Relaxed point defects in GaSbTeCd (Pmn21)

Each is one defect in a periodic cell, named by the atoms that it adds and removes. Nearby atoms may have rearranged, and its site needn't be the most stable one. Unless it was free, the lattice is the bulk crystal's, which may come from another functional.

Sb in place of one Ga atom (Cd24Ga23Sb25Te24, charge +2), relaxed in r2SCAN+rVV10:
96
Lattice="0 8.97 -12.696 0 -8.97 -12.696 -13.1918 8.97 0" pbc="T T T"
Sb -2.372 1.033 -23.781
Te -6.59 5.688 -23.556
Cd -6.607 3.217 -22.157
Ga -10.993 7.901 -22.154
Cd -2.196 3.286 -22.108
Sb 0.001 -1.031 -20.701
Sb -8.772 7.942 -20.713
Te -8.797 3.299 -20.384
Te -4.41 3.297 -20.379
Te -0.001 3.297 -20.37
Cd 0 -3.21 -18.988
Ga -4.398 0.996 -19.028
Cd -8.791 5.768 -18.984
Cd -4.406 5.785 -18.985
Ga -13.19 9.966 -19.017
Ga -8.793 9.966 -19.028
Sb -2.201 1.041 -17.552
Sb -6.595 1.046 -17.548
Sb -10.988 10.011 -17.55
Sb -6.596 10.016 -17.549
Te -2.195 -3.271 -17.218
Te -10.995 5.699 -17.218
Te -6.598 5.683 -17.214
Te -2.195 5.678 -17.212
Ga -6.574 -0.983 -15.88
Ga -2.206 -0.974 -15.861
Cd -10.915 3.213 -15.863
Ga -10.986 7.996 -15.86
Ga -6.62 7.987 -15.88
Ga -2.276 7.997 -15.905
Cd -6.583 3.207 -15.82
Cd -2.209 3.196 -15.815
Cd -10.979 12.167 -15.813
Sb -8.768 -1.058 -14.38
Sb -4.396 -1.025 -14.378
Sb 0 -1.011 -14.394
Sb -8.797 7.944 -14.376
Sb -4.426 7.911 -14.38
Te 0.001 3.276 -14.054
Te -13.189 3.409 -14.094
Te -8.788 3.31 -14.035
Te -4.397 3.292 -14.04
Te -8.791 12.262 -14.04
Ga -8.708 0.991 -12.755
Ga -4.484 9.961 -12.755
Sb 0.001 -7.979 -12.655
Ga -4.386 0.993 -12.693
Ga 0 0.986 -12.669
Ga -8.804 9.964 -12.692
Cd -4.41 -3.174 -12.64
Cd -0.002 -3.09 -12.572
Cd -0.002 5.695 -12.581
Cd -8.784 5.795 -12.637
Cd -4.422 5.755 -12.637
Cd -8.771 14.726 -12.637
Sb -6.576 1.045 -11.188
Sb -2.2 1.037 -11.2
Sb -10.992 10.008 -11.201
Sb -6.615 10.016 -11.186
Sb -10.819 1.035 -11.083
Te -2.216 -3.268 -10.865
Te -10.98 5.703 -10.865
Te -6.601 5.686 -10.858
Te -2.219 5.665 -10.866
Te -10.975 14.633 -10.868
Ga -6.583 -0.986 -9.513
Ga -2.203 -0.967 -9.5
Cd -6.585 3.215 -9.462
Cd -2.198 3.181 -9.454
Ga -2.198 7.902 -9.456
Ga -10.99 8.004 -9.501
Ga -6.608 7.983 -9.514
Cd -10.992 12.15 -9.453
Cd -10.998 3.289 -9.411
Sb -4.396 -1.025 -8.019
Sb 0 -1.028 -8.033
Sb -8.796 7.944 -8.021
Sb -4.419 7.942 -8.016
Te -8.781 3.297 -7.685
Te -4.395 3.301 -7.691
Te -0.001 3.295 -7.693
Ga -0.001 0.992 -6.355
Cd -0.001 -3.176 -6.294
Ga -4.41 1.001 -6.345
Cd -8.787 5.784 -6.29
Cd -4.401 5.768 -6.286
Ga -8.781 9.968 -6.345
Sb -2.198 1.049 -4.87
Sb -10.996 10.017 -4.872
Te -10.998 5.678 -4.516
Te -6.595 5.683 -4.518
Cd -2.271 3.215 -3.165
Ga -10.919 7.997 -3.209
Cd -6.605 3.207 -3.124
Sb -0.001 -1.185 -1.775
Te -4.4 3.309 -1.34

Te in place of one Sb atom (Cd24Ga24Sb23Te25, charge +1), loosely relaxed in r2SCAN+rVV10:
96
Lattice="0 8.97 -12.696 0 -8.97 -12.696 -13.1918 8.97 0" pbc="T T T"
Sb -2.198 1.029 -23.913
Te -6.592 5.681 -23.566
Cd -6.593 3.2 -22.169
Cd -2.214 3.175 -22.166
Ga -10.993 7.983 -22.22
Sb 0 -1.032 -20.734
Sb -8.793 7.933 -20.735
Te -8.786 3.305 -20.395
Te -4.401 3.289 -20.395
Te 0 3.288 -20.414
Cd 0 -3.195 -18.992
Ga -4.394 0.986 -19.047
Cd -8.797 5.779 -18.994
Cd -4.414 5.754 -18.988
Ga -13.19 9.953 -19.032
Ga -8.797 9.954 -19.047
Sb -6.584 1.036 -17.552
Sb -2.201 1.037 -17.558
Sb -10.989 10.006 -17.556
Sb -6.607 10.007 -17.551
Te -2.198 -3.29 -17.223
Te -10.994 5.679 -17.222
Te -6.604 5.677 -17.217
Te -2.204 5.698 -17.234
Ga -6.594 -0.988 -15.87
Ga -2.204 -0.985 -15.873
Ga -10.99 7.983 -15.872
Ga -6.599 7.981 -15.87
Cd -10.995 3.208 -15.816
Cd -6.597 3.199 -15.816
Cd -2.197 3.2 -15.825
Ga -2.197 7.981 -15.849
Cd -10.996 12.17 -15.825
Sb -8.788 -1.035 -14.382
Sb -4.397 -1.039 -14.383
Sb -0.001 -1.041 -14.399
Sb -8.796 7.928 -14.383
Sb -4.404 7.936 -14.384
Te 0 -5.675 -14.044
Te -8.8 3.296 -14.044
Te -4.39 3.293 -14.045
Te -0.002 3.298 -14.047
Te -8.802 12.261 -14.045
Ga 0 -7.98 -12.696
Cd -0.001 -3.189 -12.659
Ga -8.796 0.989 -12.699
Ga -4.406 0.984 -12.701
Ga -0.001 0.983 -12.724
Ga -8.787 9.953 -12.702
Ga -4.395 9.958 -12.698
Cd -4.397 -3.193 -12.64
Cd -8.794 5.776 -12.639
Cd -4.401 5.776 -12.649
Cd -0.001 5.775 -12.644
Cd -8.79 14.744 -12.647
Sb -10.993 1.029 -11.217
Sb -6.599 1.04 -11.211
Sb -2.186 1.065 -11.221
Sb -11.008 10.033 -11.221
Sb -6.594 10.011 -11.212
Te -2.184 -3.3 -10.854
Te -11.008 5.668 -10.855
Te -6.596 5.681 -10.87
Te -2.203 5.686 -10.878
Te -10.991 14.653 -10.878
Ga -2.299 -0.981 -9.58
Ga -10.894 7.987 -9.58
Ga -6.602 -0.984 -9.531
Cd -10.976 3.174 -9.468
Cd -6.598 3.2 -9.474
Cd -2.22 3.215 -9.476
Ga -6.59 7.987 -9.532
Ga -2.201 7.985 -9.522
Cd -10.969 12.183 -9.475
Sb -4.415 -1.04 -8.003
Te 0 -1 -8.035
Sb -8.777 7.931 -8.004
Sb -4.4 7.934 -8.037
Te -8.788 3.288 -7.697
Te -4.404 3.306 -7.701
Te 0 3.287 -7.723
Ga -4.421 1.01 -6.351
Ga -8.77 9.979 -6.35
Cd -0.001 -3.267 -6.261
Ga 0 1.078 -6.259
Cd -8.78 5.754 -6.294
Cd -4.398 5.779 -6.297
Sb -2.232 1.02 -4.855
Sb -10.96 9.992 -4.856
Te -10.988 5.7 -4.538
Te -6.592 5.679 -4.521
Ga -10.994 7.983 -3.153
Cd -6.594 3.2 -3.12
Cd -2.197 3.208 -3.121
Sb 0 -1.034 -1.679
Te -4.391 3.296 -1.347

One interstitial Cd atom (Cd25Ga24Sb24Te24, charge +2), relaxed in r2SCAN+rVV10:
97
Lattice="0 8.97 -12.696 0 -8.97 -12.696 -13.1918 8.97 0" pbc="T T T"
Sb -2.199 1.022 -23.9
Te -6.596 5.733 -23.569
Cd -6.813 3.238 -22.313
Cd -2.196 3.216 -22.24
Ga -10.976 7.967 -22.208
Sb -13.182 7.891 -20.748
Sb -8.796 7.941 -20.708
Te -4.492 3.293 -20.431
Te -13.091 12.257 -20.435
Te -8.798 3.31 -20.35
Ga -4.464 0.904 -19.045
Cd -13.18 5.767 -18.972
Cd -8.801 5.796 -18.967
Ga -13.126 9.871 -19.045
Ga -8.793 9.958 -19.026
Cd -4.485 5.878 -18.948
Cd -2.193 3.474 -18.785
Sb -2.199 0.881 -17.551
Sb -6.611 1.039 -17.521
Sb -10.977 10.01 -17.523
Sb -6.603 10.021 -17.537
Te -2.198 -3.263 -17.204
Te -10.995 5.68 -17.199
Te -6.622 5.682 -17.169
Te -2.198 5.767 -17.119
Ga -6.608 -0.997 -15.857
Ga -10.978 7.975 -15.858
Ga -6.604 8.008 -15.851
Cd -10.986 3.208 -15.8
Cd -6.609 3.195 -15.784
Ga -2.196 8.198 -15.751
Cd -10.98 12.165 -15.784
Ga -2.195 -1.081 -15.689
Cd -2.199 3.122 -15.722
Sb -8.792 -1.027 -14.365
Sb -8.794 7.945 -14.365
Sb -4.416 7.952 -14.352
Sb -4.439 -1.028 -14.327
Sb -13.145 7.944 -14.325
Te -13.189 3.299 -14.031
Te -8.802 3.296 -14.022
Te -4.412 3.285 -14.027
Te -13.177 12.26 -14.027
Te -8.786 12.266 -14.022
Ga -13.188 1.013 -12.674
Ga -8.781 0.991 -12.684
Ga -8.807 9.962 -12.683
Ga -4.4 9.981 -12.676
Cd -4.39 -3.217 -12.631
Cd -0.008 -3.214 -12.628
Ga -4.402 0.993 -12.645
Cd -8.787 5.781 -12.645
Cd -4.384 5.78 -12.631
Cd -0.013 5.782 -12.628
Ga -13.185 9.968 -12.645
Cd -8.803 14.751 -12.642
Sb -10.986 1.007 -11.206
Sb -6.603 1.058 -11.177
Sb -2.198 1.05 -11.18
Sb -10.985 10.03 -11.175
Sb -6.601 9.977 -11.205
Te -2.2 -3.261 -10.853
Te -10.992 5.733 -10.872
Te -6.597 5.676 -10.875
Te -2.199 5.683 -10.853
Te -10.992 14.647 -10.87
Cd -10.765 3.238 -9.617
Ga -6.605 -0.955 -9.49
Ga -2.198 -0.963 -9.498
Ga -10.982 8.016 -9.49
Ga -6.611 7.964 -9.514
Ga -2.199 7.984 -9.511
Cd -6.593 3.219 -9.444
Cd -2.197 3.21 -9.445
Cd -10.991 12.19 -9.444
Sb -4.406 7.892 -8.051
Sb -4.396 -0.993 -8.026
Sb 0 -0.994 -8.025
Sb -8.791 7.944 -8.013
Te -4.396 3.307 -7.681
Te -13.19 12.276 -7.682
Te -8.786 3.312 -7.65
Ga -4.416 1.016 -6.327
Cd -8.793 5.8 -6.27
Cd -4.409 5.768 -6.273
Cd -13.104 5.875 -6.256
Ga -13.171 9.985 -6.327
Ga -8.794 9.959 -6.329
Sb -2.197 1.099 -4.874
Sb -10.985 10.022 -4.84
Te -10.971 5.682 -4.472
Te -6.598 5.681 -4.505
Ga -10.983 8.009 -3.155
Cd -6.603 3.208 -3.107
Cd -2.196 3.232 -3.099
Sb -13.169 7.954 -1.653
Te -4.399 3.296 -1.339

One Cd vacancy (Cd23Ga24Sb24Te24, charge -2), relaxed in r2SCAN+rVV10:
95
Lattice="0 8.97 -12.696 0 -8.97 -12.696 -13.1918 8.97 0" pbc="T T T"
Sb -2.176 1.09 -23.908
Te -6.559 5.693 -23.582
Cd -2.203 3.367 -22.271
Cd -6.587 3.21 -22.174
Ga -11.002 8.019 -22.245
Sb 0.001 -1.02 -20.734
Sb -8.803 7.946 -20.743
Te -8.799 3.293 -20.407
Te -4.371 3.298 -20.414
Te -13.19 12.28 -20.443
Ga 0.001 1.03 -19.063
Cd -0.001 -3.19 -18.993
Ga -4.374 0.999 -19.04
Cd -8.816 5.781 -18.997
Cd -4.399 5.773 -18.999
Ga -8.817 9.967 -19.042
Sb -6.591 1.039 -17.564
Sb -6.601 10.008 -17.566
Sb -2.18 1.022 -17.543
Sb -11.011 9.991 -17.543
Te -2.198 -3.284 -17.215
Te -10.994 5.685 -17.214
Te -6.599 5.688 -17.222
Te -2.195 5.69 -17.22
Ga -6.568 -0.975 -15.851
Ga -6.624 7.996 -15.851
Ga -2.193 8 -15.862
Ga -2.072 -0.977 -15.799
Cd -6.609 3.199 -15.815
Cd -2.186 3.201 -15.826
Ga -11.119 7.993 -15.798
Cd -11.003 12.171 -15.827
Cd -11.134 3.22 -15.728
Sb -8.788 -1.015 -14.378
Sb -4.358 -1.05 -14.392
Sb -8.833 7.922 -14.39
Sb -4.403 7.955 -14.379
Sb 0 -1.376 -14.197
Te -8.809 3.31 -14.054
Te -4.394 3.289 -14.048
Te -13.19 12.217 -14.035
Te -8.793 12.26 -14.049
Te 0 -5.444 -13.857
Ga 0.001 -7.852 -12.775
Ga 0 0.847 -12.774
Ga -8.805 1.014 -12.685
Ga -4.376 0.965 -12.694
Cd -4.422 5.779 -12.652
Cd -0.002 5.763 -12.672
Ga -8.816 9.937 -12.693
Ga -4.385 9.983 -12.684
Cd -8.772 14.749 -12.651
Cd -4.265 -3.183 -12.583
Cd -8.923 5.788 -12.582
Sb -6.588 1.04 -11.213
Sb -2.174 1.002 -11.215
Sb -11.013 1.09 -11.214
Sb -11.019 9.971 -11.215
Sb -6.604 10.011 -11.211
Te -1.938 -3.237 -11.053
Te -11.251 5.733 -11.053
Te -6.633 5.69 -10.883
Te -2.205 5.69 -10.883
Te -10.99 14.659 -10.884
Ga -2.193 -1.084 -9.577
Cd -10.985 3.367 -9.576
Ga -10.997 7.885 -9.577
Ga -6.585 -0.978 -9.512
Cd -6.603 3.206 -9.477
Cd -2.193 3.179 -9.506
Ga -6.606 7.991 -9.512
Ga -2.19 8.019 -9.547
Cd -10.998 12.148 -9.506
Sb 0.001 -1.033 -8.053
Sb -4.374 -1.033 -8.039
Sb -8.816 7.936 -8.039
Sb -4.388 7.95 -8.046
Te -8.819 3.296 -7.718
Te -4.391 3.296 -7.711
Te 0 3.295 -7.708
Cd 0.001 -3.197 -6.321
Ga -4.38 0.989 -6.339
Ga 0.001 0.975 -6.348
Cd -8.792 5.772 -6.305
Cd -4.378 5.783 -6.301
Ga -8.811 9.957 -6.338
Sb -2.186 1.077 -4.831
Sb -11.005 10.046 -4.831
Te -10.994 5.691 -4.525
Te -6.594 5.688 -4.525
Ga -10.997 8 -3.165
Cd -6.579 3.198 -3.12
Cd -2.055 3.221 -3.033
Sb 0.001 -1.001 -1.667
Te -4.379 3.31 -1.358

Sb in place of one Te atom (Cd24Ga24Sb25Te23, charge -1), relaxed in r2SCAN+rVV10:
96
Lattice="0 8.97 -12.696 0 -8.97 -12.696 -13.1918 8.97 0" pbc="T T T"
Sb -2.216 1.051 -23.902
Te -6.598 5.676 -23.558
Cd -6.598 3.191 -22.162
Ga -11.015 7.999 -22.209
Cd -2.127 3.187 -22.112
Sb -0.001 -1.028 -20.696
Sb -8.806 7.944 -20.729
Te -8.799 3.289 -20.385
Te -4.423 3.281 -20.403
Sb -13.189 12.283 -20.415
Ga 0 1.086 -19.102
Cd 0 -3.196 -18.997
Ga -4.38 0.993 -19.028
Cd -8.797 5.777 -18.995
Cd -4.386 5.753 -18.993
Ga -8.809 9.968 -19.032
Sb -6.592 1.03 -17.557
Sb -2.173 1.012 -17.56
Sb -11.016 9.985 -17.564
Sb -6.599 10.002 -17.559
Te -2.198 -3.296 -17.212
Te -10.994 5.675 -17.212
Te -6.596 5.675 -17.221
Te -2.191 5.687 -17.211
Ga -6.595 -0.99 -15.866
Ga -2.203 -0.986 -15.862
Ga -10.987 7.987 -15.865
Ga -6.598 7.981 -15.869
Ga -2.203 7.972 -15.861
Cd -10.992 3.188 -15.82
Cd -6.594 3.192 -15.817
Cd -2.199 3.186 -15.836
Cd -10.99 12.157 -15.837
Sb -8.787 -1.046 -14.382
Sb -4.402 -1.042 -14.377
Sb -13.19 7.921 -14.378
Sb -8.789 7.928 -14.377
Sb -4.405 7.926 -14.385
Te -13.19 3.277 -14.038
Te -8.792 3.284 -14.041
Te -4.393 3.288 -14.041
Te -13.19 12.259 -14.045
Te -8.795 12.257 -14.04
Ga -13.19 0.971 -12.67
Ga -8.795 0.971 -12.693
Ga -4.396 0.98 -12.689
Ga -13.19 9.949 -12.691
Ga -8.791 9.95 -12.688
Ga -4.394 9.941 -12.693
Cd -4.402 -3.199 -12.645
Cd 0.001 -3.204 -12.628
Cd -8.79 5.772 -12.645
Cd -4.394 5.772 -12.645
Cd 0.001 5.773 -12.64
Cd -8.796 14.74 -12.639
Sb -6.595 1.03 -11.206
Sb -2.197 1.026 -11.201
Sb -10.974 1.052 -11.206
Sb -10.991 9.996 -11.202
Sb -6.593 10 -11.205
Te -2.224 -3.304 -10.878
Te -10.966 5.667 -10.878
Te -6.589 5.679 -10.867
Te -2.201 5.681 -10.864
Te -10.992 14.652 -10.859
Ga -6.6 -0.987 -9.509
Ga -2.183 -1.004 -9.516
Cd -6.587 3.193 -9.47
Cd -2.191 3.195 -9.472
Ga -11.009 7.966 -9.516
Ga -6.591 7.982 -9.509
Ga -2.177 7.996 -9.515
Cd -10.992 12.164 -9.469
Cd -11.066 3.189 -9.417
Sb 0 -1.053 -8.003
Sb -4.391 -1.047 -8.034
Sb -8.8 7.924 -8.035
Sb -4.384 7.942 -8.031
Te -8.77 3.282 -7.713
Te -4.385 3.287 -7.694
Te -13.189 12.264 -7.695
Ga 0.001 0.982 -6.354
Cd 0.001 -3.294 -6.336
Ga -4.398 0.978 -6.344
Cd -8.806 5.751 -6.301
Cd -4.396 5.774 -6.298
Ga -8.792 9.947 -6.343
Sb -2.195 1.021 -4.859
Sb -10.995 9.993 -4.859
Te -10.999 5.687 -4.517
Te -6.598 5.674 -4.524
Ga -10.987 7.973 -3.166
Cd -6.595 3.191 -3.121
Cd -2.196 3.186 -3.125
Sb -13.19 7.935 -1.686
Te -4.395 3.283 -1.345

Cd in place of one Ga atom (Cd25Ga23Sb24Te24, charge -1), relaxed in r2SCAN+rVV10:
96
Lattice="0 8.97 -12.696 0 -8.97 -12.696 -13.1918 8.97 0" pbc="T T T"
Sb -2.272 1.059 -23.865
Te -6.598 5.683 -23.576
Cd -6.604 3.195 -22.179
Cd -2.239 3.205 -22.154
Ga -10.959 8.02 -22.203
Sb -0.001 -1.028 -20.749
Sb -8.769 7.917 -20.714
Te -8.795 3.294 -20.397
Te -4.438 3.3 -20.376
Te 0 3.292 -20.415
Ga 0.001 0.985 -19.055
Cd 0 -3.181 -19.006
Ga -4.41 0.986 -19.042
Cd -8.768 5.771 -18.989
Cd -4.428 5.78 -19.008
Ga -8.78 9.952 -19.042
Sb -6.604 1.038 -17.552
Sb -2.203 1.035 -17.566
Sb -10.988 10.003 -17.565
Sb -6.586 10.007 -17.553
Te -2.229 5.641 -17.274
Te -2.215 -3.275 -17.249
Te -10.975 5.695 -17.25
Te -6.591 5.681 -17.195
Ga -6.612 -0.978 -15.851
Ga -2.201 -0.985 -15.876
Ga -2.181 7.928 -15.9
Ga -10.991 7.984 -15.875
Ga -6.581 7.991 -15.852
Cd -10.988 3.212 -15.847
Cd -6.601 3.196 -15.807
Cd -2.197 3.19 -15.819
Cd -10.995 12.159 -15.819
Sb -8.816 -1.023 -14.383
Sb -4.396 -1.033 -14.385
Sb -0.001 -1.009 -14.39
Sb -8.795 7.936 -14.384
Sb -4.377 7.947 -14.384
Te 0.001 -5.513 -14.161
Te -8.802 3.283 -14.045
Te -4.391 3.297 -14.044
Te -0.001 3.292 -14.043
Te -8.799 12.266 -14.045
Cd -4.394 -3.203 -12.656
Cd -0.002 -3.16 -12.66
Cd -13.188 1.031 -12.742
Ga -8.775 0.984 -12.662
Ga -4.374 0.988 -12.698
Ga 0 0.997 -12.703
Cd -8.8 5.766 -12.653
Cd -0.003 5.784 -12.672
Ga -8.817 9.958 -12.698
Ga -4.416 9.953 -12.661
Cd -4.385 5.787 -12.649
Cd -8.809 14.757 -12.648
Sb -6.556 1.032 -11.221
Sb -2.185 1.044 -11.209
Sb -10.916 1.058 -11.166
Sb -11.006 10.015 -11.21
Sb -6.635 10.003 -11.22
Te -2.195 -3.285 -10.875
Te -11.002 5.686 -10.874
Te -6.593 5.683 -10.878
Te -2.194 5.706 -10.865
Te -11.002 14.675 -10.866
Ga -6.59 -0.981 -9.527
Ga -2.199 -0.981 -9.528
Cd -10.951 3.205 -9.456
Cd -6.587 3.194 -9.483
Cd -2.198 3.22 -9.485
Ga -10.994 7.99 -9.528
Ga -6.602 7.99 -9.526
Ga -2.235 8.023 -9.507
Cd -10.993 12.189 -9.484
Sb -4.397 -1.029 -8.043
Sb 0 -1.025 -8.041
Sb -8.796 7.937 -8.043
Sb -4.423 7.919 -8.016
Te -8.752 3.298 -7.676
Te -4.395 3.297 -7.702
Te -0.001 3.298 -7.705
Ga -4.389 0.989 -6.351
Ga -8.8 9.956 -6.351
Cd -0.001 -3.199 -6.317
Ga 0 0.994 -6.345
Cd -8.765 5.778 -6.31
Cd -4.424 5.772 -6.291
Sb -2.201 1.02 -4.857
Sb -10.989 9.989 -4.859
Te -10.965 5.641 -4.576
Te -6.602 5.681 -4.498
Ga -11.011 7.928 -3.204
Cd -6.588 3.195 -3.112
Cd -2.201 3.212 -3.15
Sb 0 -1.104 -1.764
Te -4.387 3.282 -1.348
